Relaxed structures: P63/mmc Tl(0001) on Fm-3m Al(111)

12 cells of Tl(0001) on 19 of Al(111), with [1-100] along [2-53]; the film is strained by +1.1% and +1.1% in the plane and −1.0% along its normal. The learned potential PET-MAD placed the film on the substrate, for up to three pairs of terminations. DFT then relaxed up to 6 Å on each side of the interface, with the rest of the substrate held and the rest of the film rigid, and the same atoms of each slab alone.

The interface (Al114Tl60), relaxed in r2SCAN+rVV10:
174
Lattice="-1.4063 -12.1793 0 9.8444 -7.3076 0 0 0 38.4" pbc="T T F"
Al 5.624 -16.248 6.559
Al 8.436 -16.248 6.559
Al 1.405 -13.812 6.559
Al 4.217 -13.812 6.559
Al 7.03 -13.812 6.559
Al -0.002 -11.376 6.559
Al 2.811 -11.376 6.559
Al 5.624 -11.376 6.559
Al 8.436 -11.376 6.559
Al 1.405 -8.941 6.559
Al 4.217 -8.941 6.559
Al 7.03 -8.941 6.559
Al -0.002 -6.505 6.559
Al 2.811 -6.505 6.559
Al 5.624 -6.505 6.559
Al 8.436 -6.505 6.559
Al 1.405 -4.069 6.559
Al 4.217 -4.069 6.559
Al -0.002 -1.633 6.559
Al 8.44 -17.867 8.877
Al 4.221 -15.431 8.877
Al 7.033 -15.431 8.877
Al 0.002 -12.995 8.877
Al 2.814 -12.995 8.877
Al 5.627 -12.995 8.877
Al 8.44 -12.995 8.877
Al 1.408 -10.559 8.877
Al 4.221 -10.559 8.877
Al 7.033 -10.559 8.877
Al 0.002 -8.124 8.877
Al 2.814 -8.124 8.877
Al 5.627 -8.124 8.877
Al 8.44 -8.124 8.877
Al 1.408 -5.688 8.877
Al 4.221 -5.688 8.877
Al 7.033 -5.688 8.877
Al 0.002 -3.252 8.877
Al 2.814 -3.252 8.877
Al 7.032 -17.051 11.174
Al 2.813 -14.615 11.174
Al 5.625 -14.615 11.174
Al 8.438 -14.615 11.174
Al 1.406 -12.179 11.174
Al 4.219 -12.179 11.174
Al 7.032 -12.179 11.174
Al 0 -9.744 11.174
Al 2.813 -9.743 11.174
Al 5.625 -9.743 11.174
Al 8.438 -9.743 11.174
Al 1.406 -7.308 11.174
Al 4.219 -7.308 11.174
Al 7.032 -7.308 11.174
Al 0 -4.872 11.174
Al 2.813 -4.872 11.174
Al 5.625 -4.872 11.174
Al 1.406 -2.436 11.174
Al 0 0 11.174
Al 5.625 -16.239 13.47
Al 8.438 -16.239 13.47
Al 1.406 -13.803 13.47
Al 4.219 -13.803 13.47
Al 7.032 -13.803 13.47
Al 0 -11.367 13.47
Al 2.813 -11.367 13.47
Al 5.625 -11.367 13.47
Al 8.438 -11.367 13.47
Al 1.406 -8.931 13.47
Al 4.219 -8.931 13.47
Al 7.032 -8.931 13.47
Al 0 -6.496 13.47
Al 2.813 -6.496 13.47
Al 5.625 -6.496 13.47
Al 8.438 -6.496 13.47
Al 1.406 -4.06 13.47
Al 4.219 -4.06 13.47
Al 0 -1.624 13.47
Al -0.018 -12.997 15.748
Al 8.416 -17.872 15.765
Al 4.207 -15.43 15.766
Al 7.017 -15.431 15.781
Al 2.804 -12.986 15.755
Al 5.614 -12.982 15.775
Al 8.421 -12.996 15.78
Al 1.395 -10.56 15.762
Al 7.009 -10.551 15.778
Al 4.206 -10.55 15.779
Al -0.016 -8.13 15.779
Al 2.797 -8.131 15.787
Al 5.599 -8.125 15.793
Al 8.409 -8.125 15.766
Al 1.391 -5.7 15.772
Al 4.2 -5.7 15.781
Al 7.007 -5.693 15.78
Al -0.02 -3.255 15.756
Al 2.799 -3.257 15.753
Al 1.393 -2.44 18.05
Al 7.007 -17.057 18.111
Al 2.776 -14.602 18.052
Al 5.583 -14.604 18.098
Al 8.41 -14.617 18.13
Al 1.365 -12.194 18.06
Al 4.166 -12.184 18.099
Al 7.008 -12.18 18.126
Al -0.038 -9.767 18.095
Al 2.756 -9.758 18.125
Al 8.438 -9.755 18.092
Al 1.371 -7.306 18.119
Al 7.022 -7.314 18.132
Al 9.832 -7.331 18.069
Al -0.009 -4.865 18.082
Al 2.789 -4.849 18.074
Al 5.596 -4.849 18.098
Al 5.597 -9.756 18.157
Al 4.183 -7.299 18.155
Tl 8.035 -18.633 20.825
Tl 6.67 -15.5 20.781
Tl 8.726 -12.658 20.804
Tl 5.321 -12.274 20.813
Tl 7.318 -9.34 20.808
Tl 3.906 -9.025 20.795
Tl 0.362 -8.583 20.803
Tl 5.931 -6.195 20.781
Tl 2.409 -5.857 20.817
Tl 3.166 -15.213 20.859
Tl 1.835 -11.838 20.884
Tl 0.958 -2.474 20.904
Tl 6.315 -17.547 23.547
Tl 8.454 -14.72 23.55
Tl 4.947 -14.309 23.555
Tl 1.437 -13.918 23.575
Tl 7.065 -11.444 23.564
Tl 3.568 -11.059 23.578
Tl 0.022 -10.658 23.56
Tl 9.141 -8.595 23.574
Tl 5.636 -8.216 23.56
Tl 2.132 -7.849 23.564
Tl 4.22 -5.012 23.562
Tl 0.719 -4.586 23.563
Tl 7.99 -18.769 26.262
Tl 6.584 -15.521 26.262
Tl 3.068 -15.115 26.262
Tl 8.694 -12.68 26.262
Tl 5.178 -12.274 26.262
Tl 1.662 -11.868 26.262
Tl 7.287 -9.432 26.262
Tl 3.771 -9.026 26.262
Tl 0.255 -8.62 26.262
Tl 5.881 -6.184 26.262
Tl 2.365 -5.778 26.262
Tl 0.959 -2.53 26.262
Tl 6.348 -17.552 28.982
Tl 8.457 -14.71 28.982
Tl 4.941 -14.304 28.982
Tl 1.426 -13.898 28.982
Tl 7.051 -11.462 28.982
Tl 3.535 -11.056 28.982
Tl 0.019 -10.65 28.982
Tl 9.161 -8.62 28.982
Tl 5.645 -8.214 28.982
Tl 2.129 -7.808 28.982
Tl 4.238 -4.966 28.982
Tl 0.722 -4.56 28.982
Tl 7.986 -18.77 31.767
Tl 6.58 -15.522 31.767
Tl 3.064 -15.116 31.767
Tl 8.69 -12.68 31.767
Tl 5.174 -12.274 31.767
Tl 1.658 -11.868 31.767
Tl 7.283 -9.432 31.767
Tl 3.767 -9.026 31.767
Tl 0.251 -8.62 31.767
Tl 5.877 -6.184 31.767
Tl 2.361 -5.779 31.767
Tl 0.955 -2.531 31.767

The strained slab of P63/mmc Tl(0001) alone (Tl60), relaxed in r2SCAN+rVV10:
60
Lattice="-1.4063 -12.1793 0 9.8444 -7.3076 0 0 0 25.6" pbc="T T F"
Tl 8.043 -18.776 7.361
Tl 6.637 -15.529 7.361
Tl 3.121 -15.123 7.361
Tl 8.747 -12.687 7.361
Tl 5.231 -12.281 7.361
Tl 1.715 -11.875 7.361
Tl 7.34 -9.439 7.361
Tl 3.824 -9.033 7.361
Tl 0.309 -8.627 7.361
Tl 5.934 -6.191 7.361
Tl 2.418 -5.785 7.361
Tl 1.012 -2.537 7.361
Tl 6.386 -17.565 10.129
Tl 8.495 -14.724 10.129
Tl 4.979 -14.318 10.129
Tl 1.464 -13.912 10.129
Tl 7.089 -11.476 10.129
Tl 3.573 -11.07 10.129
Tl 0.057 -10.664 10.129
Tl 9.198 -8.634 10.129
Tl 5.683 -8.228 10.129
Tl 2.167 -7.822 10.129
Tl 4.276 -4.98 10.129
Tl 0.76 -4.574 10.129
Tl 8.037 -18.781 12.8
Tl 6.631 -15.533 12.8
Tl 3.115 -15.127 12.8
Tl 8.74 -12.691 12.8
Tl 5.225 -12.285 12.8
Tl 1.709 -11.879 12.8
Tl 7.334 -9.443 12.8
Tl 3.818 -9.037 12.8
Tl 0.302 -8.631 12.8
Tl 5.928 -6.196 12.8
Tl 2.412 -5.79 12.8
Tl 1.006 -2.542 12.8
Tl 6.395 -17.563 15.52
Tl 8.504 -14.721 15.52
Tl 4.988 -14.315 15.52
Tl 1.472 -13.909 15.52
Tl 7.098 -11.473 15.52
Tl 3.582 -11.068 15.52
Tl 0.066 -10.662 15.52
Tl 9.207 -8.632 15.52
Tl 5.691 -8.226 15.52
Tl 2.176 -7.82 15.52
Tl 4.285 -4.978 15.52
Tl 0.769 -4.572 15.52
Tl 8.033 -18.782 18.304
Tl 6.627 -15.534 18.304
Tl 3.111 -15.128 18.304
Tl 8.736 -12.692 18.304
Tl 5.221 -12.286 18.304
Tl 1.705 -11.88 18.304
Tl 7.33 -9.444 18.304
Tl 3.814 -9.038 18.304
Tl 0.298 -8.632 18.304
Tl 5.924 -6.196 18.304
Tl 2.408 -5.79 18.304
Tl 1.002 -2.542 18.304
